Relaxed structures: Cmc21 Bi2SiO5(110) on F-43m GaN(110)

1 cell of Bi2SiO5(110) on 3 of GaN(110), with [001] along [1-1-2]; the film is strained by +3.7% and −3.2% in the plane and +0.6% along its normal. The learned potential PET-MAD placed the film on the substrate, for up to three pairs of terminations. DFT then relaxed up to 6 Å on each side of the interface, with the rest of the substrate held and the rest of the film rigid, and the same atoms of each slab alone.

The interface (16 Bi, 36 Ga, 36 N, 40 O and 8 Si atoms), relaxed in r2SCAN+rVV10:
136
Lattice="3.1795 4.4965 0 -6.359 4.4965 0 0 0 53.76" pbc="T T F"
N -3.177 3.362 7.224
N 0.003 3.362 7.224
N -3.177 7.858 7.224
Ga -1.588 2.466 7.452
Ga 1.592 2.466 7.452
Ga -1.588 6.962 7.452
Ga 0.002 0.015 8.782
Ga -3.177 4.512 8.782
Ga 0.002 4.512 8.782
N -4.768 5.612 8.822
N -1.588 5.612 8.822
N 1.591 5.612 8.822
Ga -1.589 2.258 10.434
Ga 1.591 2.258 10.434
N -3.179 3.382 10.407
N 0.001 3.382 10.407
Ga -1.589 6.754 10.434
N -3.179 7.878 10.407
Ga 0 0 12
N -1.59 1.124 12
Ga -3.179 4.497 12
Ga 0 4.497 12
N -4.769 5.621 12
N -1.59 5.621 12
Ga -1.59 2.248 13.59
Ga 1.59 2.248 13.59
N -3.179 3.372 13.59
N 0 3.372 13.59
Ga -1.59 6.745 13.59
N -3.179 7.869 13.59
Ga 0 0 15.179
N -1.59 1.124 15.179
Ga -3.179 4.497 15.179
Ga 0 4.497 15.179
N -4.769 5.621 15.179
N -1.59 5.621 15.179
Ga -1.59 2.248 16.769
Ga 1.59 2.248 16.769
N -3.179 3.372 16.769
N 0 3.372 16.769
Ga -1.59 6.745 16.769
N -3.179 7.869 16.769
Ga 0 0 18.359
N -1.59 1.124 18.359
Ga -3.179 4.497 18.359
Ga 0 4.497 18.359
N -4.769 5.621 18.359
N -1.59 5.621 18.359
Ga -1.591 2.246 19.933
N -3.188 3.36 19.93
N -0.001 3.365 19.934
Ga -1.601 6.742 19.945
Ga -4.761 6.75 19.958
N -3.174 7.885 19.979
Ga -3.206 4.483 21.506
Ga -0.001 4.503 21.492
N -1.618 5.597 21.514
N 1.595 5.612 21.5
Ga -6.342 4.518 21.591
N -4.755 5.656 21.568
N -3.236 3.264 23.026
Ga -1.585 2.253 23.084
N 0.012 3.358 23.104
Ga -1.676 6.708 23.129
Ga -4.711 6.804 23.176
N -3.152 7.964 23.266
Ga -0.008 4.742 24.43
Ga -3.209 4.308 24.577
N -1.692 5.479 24.638
N -1.651 1.223 24.668
N -4.628 5.661 24.74
Ga -0.018 0.34 24.848
O -3.519 3.596 26.32
Bi -3.287 6.414 26.475
O 2.806 4.067 26.571
O 1.262 2.122 27.58
O -1.68 2.061 27.739
Si -2.911 3.06 27.708
Bi 0.976 4.35 27.82
O -2.44 4.449 28.526
O -0.986 6.789 28.553
Bi -5.245 5.255 29.248
Si -1.892 5.729 29.464
O 2.071 4.707 29.637
O -3.262 6.451 29.898
O 0.405 2.581 30.044
O -1.034 5.09 30.657
Bi -1.637 2.647 30.878
Bi 1.938 3.426 31.409
O -5.372 4.721 31.599
O 1.34 5.446 32.367
O -0.302 3.219 32.496
O -3.248 3.261 32.579
Si -4.483 4.242 32.84
Bi -0.675 5.336 33.14
O -3.886 5.592 33.617
O -2.358 7.882 33.834
Bi -0.454 1.831 34.316
Si -3.409 6.855 34.62
O 1.596 3.167 34.9
O 0.587 5.947 34.954
O -1.043 3.744 35.09
O -2.663 6.205 35.88
Bi -3.126 3.697 36.062
Bi 0.524 4.507 36.566
O -0.461 1.229 36.739
O -0.128 6.484 37.539
O -1.769 4.257 37.668
O -4.715 4.299 37.751
Si 0.408 0.783 38.012
Bi -2.143 6.374 38.312
O 1.005 2.133 38.789
O 2.533 4.423 39.006
Bi -1.921 2.869 39.488
Si 1.482 3.396 39.792
O 0.129 4.205 40.072
O -0.881 6.985 40.126
O -2.511 4.783 40.262
O -4.131 7.243 41.052
Bi -4.559 4.737 41.19
Bi -0.977 5.59 41.759
O -2.181 2.424 41.948
O -0.216 0.696 42.353
O -1.643 7.549 42.694
O -3.389 5.356 42.93
Si -1.182 1.786 43.022
Bi -3.605 7.683 43.398
O -0.316 3.008 43.692
O 1.09 5.369 44.101
Bi -3.414 4.22 44.733
Si -0.029 4.294 44.729
O -5.687 4.588 44.931
O -1.368 5.119 44.901
O 0.628 3.548 46.002
O -3.673 5.939 46.008
Bi 0.716 1.461 46.508

The strained slab of Cmc21 Bi2SiO5(110) alone (16 Bi, 40 O and 8 Si atoms), relaxed in r2SCAN+rVV10:
64
Lattice="3.1795 4.4965 0 -6.359 4.4965 0 0 0 33.6" pbc="T T F"
Bi -2.908 7.374 6.634
O -4.085 3.499 7.117
O 2.768 4.718 7.139
O -1.946 2.129 8.238
O -4.188 6.873 8.202
Si -3.172 3.117 8.39
Bi 1.055 4.404 8.411
O -2.535 4.527 9.029
O -1.123 6.911 9.411
Bi -5.13 5.377 9.713
Si -1.969 5.688 10.102
O 2.127 4.811 10.198
O 0.447 2.682 10.424
O -3.317 6.231 10.779
O -1.013 4.973 11.168
Bi -1.612 2.649 11.353
Bi 1.956 3.502 11.938
O -5.394 4.686 12.059
O 1.324 5.452 12.855
O -0.317 3.224 12.984
O -3.263 3.267 13.067
Si -4.498 4.248 13.328
Bi -0.69 5.342 13.628
O -3.902 5.597 14.105
O -2.374 7.887 14.322
Bi -0.469 1.836 14.804
Si -3.424 6.861 15.108
O 1.581 3.173 15.388
O 0.571 5.953 15.442
O -1.059 3.75 15.578
O -2.679 6.211 16.368
Bi -3.142 3.703 16.55
Bi 0.508 4.513 17.054
O -0.477 1.235 17.227
O -0.144 6.49 18.027
O -4.731 4.305 18.239
O -1.785 4.262 18.156
Si 0.393 0.789 18.5
Bi -2.158 6.38 18.8
O 0.99 2.139 19.277
O 2.517 4.429 19.494
Bi -1.937 2.874 19.976
Si 1.467 3.402 20.28
O 0.113 4.211 20.561
O -0.897 6.991 20.614
O -2.527 4.788 20.75
O -4.147 7.249 21.54
Bi -4.575 4.743 21.678
Bi -0.993 5.596 22.247
O -2.197 2.429 22.436
O -0.232 0.702 22.841
O -1.658 7.554 23.182
O -3.405 5.362 23.418
Si -1.198 1.791 23.51
Bi -3.621 7.689 23.886
O -0.332 3.014 24.18
O 1.075 5.374 24.589
Bi -3.429 4.225 25.221
Si -0.045 4.3 25.217
O -5.703 4.594 25.419
O -1.383 5.124 25.389
O 0.612 3.553 26.49
O -3.689 5.945 26.496
Bi 0.701 1.467 26.996
